Relaxed structures: amorphous Al40Hf34Ta14Ti12 oxide

A learned potential made each cell by melting and quenching, and DFT then relaxed it at 0 K.

A cell of the glass, with its volume free (Al13Hf12O64Ta5Ti4), relaxed in r2SCAN+rVV10:
98
Lattice="10.512 0 0 0 10.512 0 0 0 10.512" pbc="T T T"
Al 7.07 9.216 0.117
O 10.507 10.453 0.121
O 5.55 5.343 0.221
O 5.39 10.073 0.265
O 1.387 2.808 0.437
Al 4.284 8.684 0.519
Hf 9.706 6.57 0.64
O 4.244 3.189 0.713
O 6.002 7.696 0.667
O 1.071 7.552 0.901
O 7.063 2.98 1.128
O 7.958 5.692 1.139
O 9.351 2.024 1.34
Ti 8.668 3.853 1.412
O 3.068 1.092 1.63
O 2.453 5.269 1.566
Al 6.32 6.151 1.699
Ta 2.518 3.442 1.769
Hf 0.114 9.332 1.783
O 7.595 9.659 1.888
Al 5.517 3.214 2.03
O 10.192 5 2.097
O 3.914 8.473 2.22
Hf 7.74 1.153 2.354
O 9.473 7.784 2.358
O 5.721 1.457 2.466
Hf 2.432 7.099 2.603
O 5.954 4.737 2.797
O 9.709 0.118 3.139
Al 4.061 1.087 3.082
Al 8.027 8.391 3.12
O 1.527 9.014 3.086
O 3.99 3.019 3.164
O 6.651 7.314 3.154
O 8.244 2.959 3.421
O 4.141 6.316 3.415
O 1.575 3.503 3.52
Al 0.46 4.888 3.688
O 2.511 1.175 4.095
Hf 5.01 8.126 4.105
O 4.616 10.241 4.141
O 1.543 6.186 4.251
O 7.394 0.591 4.362
Al 5.168 5.119 4.375
O 8.544 8.795 4.755
O 9.778 4.554 4.867
O 3.125 8.12 4.927
Hf 2.209 9.91 4.874
Ti 9.351 10.378 4.919
Ti 2.909 2.812 4.972
Ta 8.43 3.35 5.252
O 6.683 4.384 5.261
O 3.672 4.503 5.334
O 4.563 1.975 5.496
Ta 5.893 0.642 5.599
O 5.177 6.507 5.636
O 6.093 9.051 5.643
O 9.627 1.82 5.69
O 0.423 9.941 5.654
Hf 2.972 6.362 5.954
O 7.131 2.052 6.372
O 1.793 2.523 6.436
O 2.995 10.419 6.655
O 7.777 6.973 6.993
Hf 6.781 5.277 7.062
Al 0.043 1.93 7.19
O 8.75 4.443 7.155
Ta 7.15 8.688 7.245
O 6.108 0.104 7.458
O 1.927 5.705 7.475
O 8.744 9.588 7.541
O 2.779 8.091 7.628
Al 2.367 2.951 8.104
O 0.492 0.542 8.223
O 5.304 5.798 8.269
Ta 2.162 9.949 8.26
Hf 7.161 1.622 8.424
O 9.118 2.044 8.381
O 0.639 3.271 8.424
O 6.723 3.736 8.44
Al 9.842 4.514 8.561
O 3.599 3.953 8.694
O 2.79 1.378 8.833
O 0.674 8.655 8.782
O 6.311 8.285 8.883
Hf 1.857 6.98 9.035
Al 9.603 9.579 9.197
O 10.493 5.997 9.328
O 5.518 2.012 9.506
Ti 5.184 3.981 9.499
Al 5.379 6.823 9.667
O 7.919 0.128 9.768
O 3.06 9.699 9.97
Hf 10.315 1.924 10.101
O 3.675 7.243 10.089
O 9.307 3.912 10.187
O 8.823 8.278 10.294
Hf 4.043 1.033 10.415

A cell of the glass, with its volume free (Al15Hf12O67Ta5Ti4), relaxed in r2SCAN+rVV10:
103
Lattice="10.7071 0 0 0 10.7071 0 0 0 10.7071" pbc="T T T"
Hf 10.391 2.895 0.007
O 6.569 0.208 0.178
O 8.207 2.648 0.152
Hf 4.431 6.999 0.266
O 3.012 5.163 0.433
O 2.769 1.716 0.644
Ta 9.16 6.448 0.654
O 1.524 10.038 0.857
Ti 7.914 0.962 1.048
Hf 6.485 3.79 0.984
O 9.974 1.35 1.262
Ta 1.116 8.327 1.305
O 7.97 5.221 1.481
O 2.673 7.324 1.548
O 8.663 9.946 1.543
O 0.721 3.62 1.586
O 5.354 7.98 1.641
O 4.482 3.225 1.681
O 0.101 6.307 1.816
Hf 1.822 5.161 2.055
O 6.916 1.901 2.317
Al 3.103 2.028 2.376
O 8.504 7.448 2.361
O 6.003 4.926 2.748
Al 10.567 1.235 2.863
O 0.24 8.642 2.877
Al 7.341 6.098 3.07
O 1.575 1.427 3.188
Ti 8.546 9.339 3.179
O 4.143 0.855 3.289
Al 5.504 8.579 3.256
O 2.79 3.708 3.381
O 6.714 9.939 3.428
Al 4.596 4.245 3.574
O 1.747 6.257 3.727
O 9.409 0.225 3.817
Ti 5.917 1.08 3.831
Hf 10.404 6.862 3.936
O 6.296 7.199 4.046
O 10.129 2.464 4.095
O 8.65 5.659 4.229
O 4.138 9.014 4.255
O 5.467 2.944 4.398
O 4.092 5.549 4.741
Hf 1.317 2.893 4.817
O 9.434 8.419 4.789
O 0.223 4.812 5.048
Ta 3.295 10.565 5.071
O 7.336 1.505 5.162
O 1.564 9.805 5.241
O 5.275 0.479 5.576
Ta 9.27 1.336 5.552
O 2.7 1.639 5.604
Hf 2.249 5.887 5.641
Al 6.633 3.325 5.665
Al 9.27 4.924 5.701
O 0.713 7.224 5.738
Hf 5.453 6.764 5.887
O 8.474 3.405 6.119
O 6.222 4.959 6.178
Ti 0.141 8.974 6.16
O 6.839 8.283 6.331
O 9.815 10.465 6.287
O 0.193 2.082 6.401
O 2.061 4.06 6.547
O 3.557 7.155 6.735
Al 6.479 0.958 6.905
O 3.535 10.09 6.935
O 8.941 5.885 7.125
O 6.156 2.719 7.278
O 8.212 1.212 7.468
O 9.655 8.288 7.655
Ta 7.808 7.675 7.795
Al 8.312 2.894 7.945
O 1.3 8.792 7.901
Hf 1.323 2.705 7.96
O 6.121 6.573 8.002
Al 3.919 0.605 8.171
O 5.624 0.241 8.299
Hf 3.252 8.523 8.267
Hf 5.792 4.597 8.424
O 10 3.389 8.479
O 3.214 2.127 8.551
O 0.541 6.018 8.602
O 3.754 4.826 8.733
Al 9.456 5.191 8.744
O 7.753 4.313 8.806
Al 0.186 7.751 8.773
O 7.485 9.023 8.999
Al 2.146 5.501 9.339
O 3.077 10.35 9.378
O 0.682 1.403 9.534
O 8.552 6.696 9.578
O 2.645 7.19 9.643
O 4.882 8.512 9.64
Al 6.107 9.833 9.616
O 1.554 3.825 9.652
O 5.551 3.078 9.948
Al 1.941 0.506 10.376
Hf 3.631 3.304 10.354
O 9.902 4.905 10.542
O 10.598 7.919 10.547
O 5.716 5.476 10.612

A cell of the glass, with its volume free (Al14Hf12O65Ta4Ti5), relaxed in r2SCAN+rVV10:
100
Lattice="10.6194 0 0 0 10.6194 0 0 0 10.6194" pbc="T T T"
O 5.869 6.291 0.015
O 4.632 1.84 0.066
O 5.857 9.767 0.19
O 2.179 3.202 0.343
O 0.277 5.128 0.436
Al 7.224 7.217 0.406
Ta 9.055 4.433 0.478
O 0.86 7.675 0.522
O 9.902 9.591 0.535
O 8.826 6.509 0.753
Hf 1.262 9.858 0.75
Hf 9.517 1.188 1.143
O 4.641 4.005 1.118
Hf 4.423 6.108 1.292
O 3.023 0.393 1.548
O 4.326 8.149 1.505
O 7.684 4.087 1.68
O 10.193 3.139 1.803
O 2.396 5.983 1.831
Hf 1.265 4.157 1.994
O 7.015 7.997 2.036
Hf 4.209 2.209 2.086
Ti 5.52 9.211 2.233
O 5.558 0.511 2.383
O 8.209 1.514 2.539
Ti 1.178 7.237 2.485
O 1.938 8.916 2.496
O 0.141 0.214 2.553
Al 7.369 2.939 2.999
O 5.368 5.727 3.048
O 10.025 7.981 2.987
O 2.796 3.496 3.122
Al 8.258 7.751 3.288
Al 2.821 10.333 3.289
O 5.644 2.739 3.426
O 0.424 5.467 3.367
Al 9.972 9.667 3.615
O 4.408 9.513 3.758
O 3.485 1.322 3.872
O 8.153 9.45 3.912
O 7.96 6.331 4.244
O 1.961 7.198 4.415
Hf 5.396 0.745 4.541
O 7.718 3.864 4.556
Ta 6.064 5.309 4.697
O 1.895 10.126 4.803
Al 0.996 5.858 4.996
Hf 3.154 3.091 5.084
O 7.218 1.389 5.186
Al 2.397 8.551 5.398
O 10.075 9.572 5.406
O 4.708 4.343 5.51
Al 8.837 5.335 5.463
O 5.615 6.929 5.498
O 6.063 9.839 5.746
Al 8.382 2.639 5.825
O 1.818 4.57 5.829
O 1.568 2.129 5.919
O 10.197 6.451 5.92
Hf 8.092 10.256 5.946
O 9.762 3.862 6.009
O 9.419 1.231 6.242
O 4.399 1.717 6.153
O 3.877 8.615 6.313
Hf 0.769 0.276 6.48
O 7.387 5.294 6.603
Ti 5.938 8.258 6.651
O 7.93 8.272 6.725
O 1.337 8.583 6.829
Al 0.702 3.489 6.884
Hf 9.999 8.113 7.183
O 2.468 0.024 7.565
O 7.856 2.771 7.598
Al 3.718 1.247 7.68
O 10.05 10.055 7.947
O 7.486 0.001 7.961
O 0.341 2.001 8.027
Ti 7.078 4.339 8.13
Ta 3.352 8.875 8.163
O 5.221 8.287 8.347
Hf 9.057 1.294 8.545
O 1.016 4.338 8.52
O 2.562 7.279 8.591
O 4.628 0.139 8.705
O 2.953 2.488 8.683
O 5.387 3.891 8.686
O 10.309 7.191 8.933
O 8.126 4.889 9.443
Al 1.218 2.512 9.54
Hf 1.357 6.034 9.559
Al 7.205 9.929 9.602
Ta 3.991 3.656 9.938
O 7.96 8.354 9.885
O 2.805 9.538 10.018
O 9.44 2.776 10.087
O 3.312 5.419 10.069
O 8.167 0.644 10.271
Ti 4.297 0.031 10.521
O 0.727 1.032 10.484
Al 9.693 7.935 10.516

A cell of the glass, with its volume free (Al14Hf12O68Ta6Ti4), relaxed in r2SCAN+rVV10:
104
Lattice="10.6764 0 0 0 10.6764 0 0 0 10.6764" pbc="T T T"
O 1.282 0.258 0.233
O 4.643 8.61 0.418
Al 6.024 4.621 0.514
Hf 1.062 7.337 0.702
O 7.613 8.512 0.72
Al 9.962 2.705 0.791
O 4.9 0.73 0.983
O 1.054 5.262 1.048
O 5.352 3.061 1.071
O 9.626 6.594 1.098
O 4.691 5.604 1.28
O 9.326 10.385 1.396
Al 4.395 7.284 1.608
Hf 6.052 9.718 1.551
O 0.481 2.011 1.908
Hf 2.909 4.757 1.859
O 7.12 4.933 1.892
O 2.683 6.99 1.915
Ti 8.996 8.491 1.857
Ta 0.577 10.64 1.896
O 9.29 3.66 2.063
O 0.379 8.656 2.061
O 3.038 2.773 2.518
Hf 4.841 1.868 2.723
O 5.612 7.94 2.651
O 7.252 1.695 2.764
Hf 10.028 5.478 2.806
O 2.088 10.669 3.017
Ta 7.593 3.604 3.132
O 7.658 9.547 3.152
Al 1.455 2.56 3.306
O 8.795 7.253 3.345
O 5.225 10.542 3.277
O 1.123 4.314 3.378
O 10.291 0.244 3.739
O 5.744 3.553 3.879
O 3.482 5.057 3.918
O 8.695 4.805 4.182
O 0.427 6.546 4.214
Hf 6.953 7.805 4.222
Hf 8.391 0.571 4.273
Al 1.358 10.586 4.636
O 4.304 1.698 4.741
O 6.204 5.974 4.768
O 1.362 1.742 4.894
O 8.394 2.524 4.876
Ta 4.901 4.77 5.211
Ta 4.847 10.664 5.205
Hf 1.865 5.433 5.251
O 5.403 8.632 5.385
O 0.42 9.264 5.444
O 2.958 10.004 5.438
O 6.785 0.32 5.627
Ti 10.054 7.309 5.632
O 8.212 8.269 5.75
O 0.381 4.169 5.846
O 3.774 6.308 6.024
Hf 9.067 3.979 6.193
O 9.164 0.216 6.333
O 9.086 6.008 6.346
O 2.918 3.787 6.47
O 1.023 6.681 6.586
Al 4.859 7.545 6.676
Hf 1.234 2.601 6.792
O 5.403 4.393 7.046
O 4.699 0.125 7.131
Al 7.563 0.257 7.233
Ta 10.546 9.78 7.228
O 1.529 0.572 7.268
O 6.357 6.918 7.319
Ti 3.066 9.994 7.354
O 9.959 2.678 7.548
Al 7.939 7.804 7.546
O 9.806 8.091 7.588
O 1.549 8.808 7.792
O 7.93 4.125 7.868
O 4.078 8.397 8.008
Al 6.72 5.393 8.233
Al 1.506 7.05 8.29
O 7.78 9.486 8.265
O 7.456 1.457 8.507
Hf 3.89 4.003 8.492
O 2.304 5.373 8.505
O 1.802 2.62 8.822
O 10.474 0.1 8.869
Al 8.655 2.816 8.989
O 8.003 6.577 8.997
O 4.708 2.255 9.054
Al 1.532 0.799 9.249
O 3.062 10.477 9.224
O 5.461 5.059 9.482
O 0.285 6.32 9.483
Al 3.644 8.861 9.688
Ti 1.236 4.505 9.851
O 2.331 7.723 9.909
Al 9.342 6.894 10.003
O 10.217 3.782 10.061
Hf 8.79 10.287 10.069
Ta 6.012 1.813 10.288
O 7.25 3.327 10.288
O 9.175 1.614 10.387
O 9.937 8.539 10.356
O 6.892 0.094 10.617
O 2.915 4.076 10.569

A cell of the glass, with its volume free (Al15Hf12O67Ta5Ti4), relaxed in r2SCAN+rVV10:
103
Lattice="10.7694 0 0 0 10.7694 0 0 0 10.7694" pbc="T T T"
Hf 6.248 0.753 0.123
O 3.345 3.653 0.074
O 2.653 9.022 0.089
O 0.938 3.329 0.41
O 9.631 4.964 0.379
Hf 7.685 4.124 0.789
Al 10.517 6.396 0.762
Ti 3.439 10.454 0.802
O 1.98 1.089 0.907
O 1.606 6.156 0.918
O 5.211 9.907 0.925
O 5.562 4.876 1.035
Ta 5.716 6.787 1.021
Al 2.151 4.461 1.096
O 10.185 0.418 1.293
Al 2.395 7.77 1.333
O 7.577 6.051 1.542
O 7.461 0.85 1.785
O 4.881 1.636 1.757
O 4.057 7.495 1.916
O 9.468 2.947 1.996
Hf 0.538 2.075 2.219
O 8.622 8.833 2.2
O 10.096 6.723 2.396
O 1.291 8.535 2.507
Ti 8.838 10.517 2.455
O 6.295 7.81 2.602
O 3.371 9.988 2.616
O 7.124 3.331 2.703
O 1.926 3.73 2.691
Al 4.986 9.038 2.82
Ta 6.098 1.687 3.07
Hf 8.172 7.096 3.19
O 5.976 10.491 3.463
Al 8.785 3.482 3.601
Al 0.359 7.488 3.636
O 0.836 0.643 3.653
Al 1.924 9.895 3.727
O 9.043 0.028 4.183
O 10.703 3.087 4.173
Al 1.316 4.321 4.249
O 8.666 5.133 4.155
O 1.396 6.095 4.195
O 5.238 1.766 4.748
O 9.639 7.526 4.708
O 4.808 8.634 4.681
O 1.386 8.605 4.934
O 8.281 2.412 4.97
O 2.984 10.604 5.047
Hf 10.166 1.283 5.243
O 7.088 6.947 5.214
Hf 5.058 10.597 5.322
O 2.247 3.949 5.741
O 5.831 4.025 5.701
Al 5.45 7.368 5.714
Hf 8.831 6.09 5.934
O 3.967 6.344 5.984
Hf 1.669 7.013 6.113
Al 7.182 3.035 6.242
O 0.059 5.509 6.22
O 0.501 0.057 6.418
O 6.721 10.074 6.38
Hf 4.171 4.286 6.542
O 0.166 2.505 6.901
Hf 2.343 10.25 6.888
O 8.174 4.309 6.979
O 4.159 0.313 7.138
O 9.116 0.851 7.22
O 6.605 1.796 7.412
Ta 0.881 4.179 7.389
O 0.268 7.875 7.363
O 2.854 8.385 7.35
O 5.657 7.68 7.576
O 2.221 5.785 7.786
Ta 7.551 0.013 7.883
Al 0.06 0.919 7.991
O 4.92 5.288 8.096
O 8.643 6.555 8.06
O 4.33 2.964 8.23
Al 4.973 1.341 8.269
Hf 3.818 6.922 8.37
O 8.099 8.911 8.404
O 1.878 0.788 8.48
O 10.323 4.582 8.707
Al 8.464 4.734 8.676
Ti 9.985 8.305 8.694
O 1.891 3.443 8.76
Ti 7.044 7.356 8.78
O 5.931 0.02 9.008
O 10.444 10.119 9.061
O 10.685 1.791 9.65
O 7.015 5.359 9.617
O 8.513 3.298 9.822
Hf 5.021 4.271 9.865
O 8.112 0.392 9.979
Ta 2.272 2.03 9.981
O 3.978 1.051 10.051
Al 10.228 3.534 10.189
O 4.304 6.437 10.252
O 10.336 7.566 10.257
Al 9.807 0.384 10.36
O 6.563 7.86 10.429
O 6.211 2.754 10.492

A cell of the glass, with its volume free (Al13Hf12O64Ta5Ti4), relaxed in r2SCAN+rVV10:
98
Lattice="10.2356 0 0 0 10.2356 0 0 0 10.2356" pbc="T T T"
O 8.52 4.908 0.301
O 7.829 0.349 0.484
O 0.302 0.286 0.609
O 6.534 3.088 0.598
Hf 0.181 4.026 0.605
O 6.697 7.54 0.598
O 3.145 0.922 0.655
Al 8.237 6.585 0.671
O 0.57 6.281 0.808
O 5.501 0.209 1.029
Hf 4.531 6.735 1.119
Hf 0.4 8.528 1.052
Ti 3.017 2.766 1.236
O 2.539 8.863 1.254
Ti 9.314 1.093 1.877
O 1.901 4.212 1.924
Hf 6.905 9.159 1.878
O 8.99 9.231 2.098
O 5.155 5.223 2.287
Hf 3.907 10.187 2.34
O 4.499 2.513 2.38
O 10.145 2.676 2.387
Al 1.345 5.969 2.363
O 8.449 6.864 2.422
O 4.982 8.409 2.379
Ta 6.423 3.162 2.451
O 7.53 1.642 2.736
O 7.848 4.294 2.912
O 3 6.437 2.926
O 0.804 7.764 3
O 0.09 0.309 3.425
O 2.417 1.723 3.356
O 0.137 5.183 3.433
O 7.38 9.306 3.843
O 5.155 0.644 3.882
Al 4.267 5.233 3.871
Al 2.361 7.782 3.891
O 2.827 9.417 3.946
Hf 1.077 3.474 4.028
Ta 8.387 5.764 3.98
Hf 9.359 8.86 4.193
O 5.56 3.809 4.311
O 2.996 4.037 4.411
O 6.925 6.809 4.517
Hf 4.198 2.312 4.626
Ti 1.635 0.523 4.666
O 9.526 6.993 5.127
Hf 6.647 0.214 5.326
O 0.594 2.007 5.314
O 4.389 6.369 5.274
O 1.976 7.278 5.491
O 7.717 4.683 5.615
O 0.503 9.705 5.712
O 3.081 1.031 5.879
O 8.123 1.757 5.945
O 0.682 4.585 5.97
O 8.381 9.452 6.133
O 5.582 1.862 6.158
Al 0.627 6.356 6.175
O 5.392 9.332 6.247
Hf 6.198 6.165 6.257
Ti 9.695 0.908 6.584
Al 3.354 7.249 6.672
Ta 7.041 3.245 6.758
Al 4.074 0.007 6.937
O 5.503 4.391 7.175
Al 1.063 3.763 7.505
O 3.121 8.86 7.522
O 4.816 6.868 7.649
O 0.118 2.277 7.749
O 2.431 6.039 7.651
O 0.038 7.012 7.7
O 2.79 3.338 7.761
O 7.302 7.015 7.772
O 8.081 4.067 8.049
Hf 8.826 8.36 7.993
O 9.524 0.066 8.286
O 6.917 2.047 8.509
O 4.395 0.738 8.607
Hf 3.986 4.998 8.633
O 1.905 0.646 8.668
O 6.752 9.244 8.676
Al 3.016 2.04 8.962
O 0.668 4.719 8.972
Al 5.933 7.509 8.969
Al 1.329 6.406 9.123
Al 0.263 1.301 9.322
O 1.408 8.224 9.429
Ta 2.897 9.407 9.537
Ta 6.364 0.595 9.559
Al 7.814 3.455 9.674
O 5.495 5.811 9.757
O 4.49 8.356 9.778
O 3.953 3.296 9.999
O 9.081 7.88 9.982
O 2.974 6.017 10.144
O 9.225 2.437 10.196
O 1.51 2.588 10.152
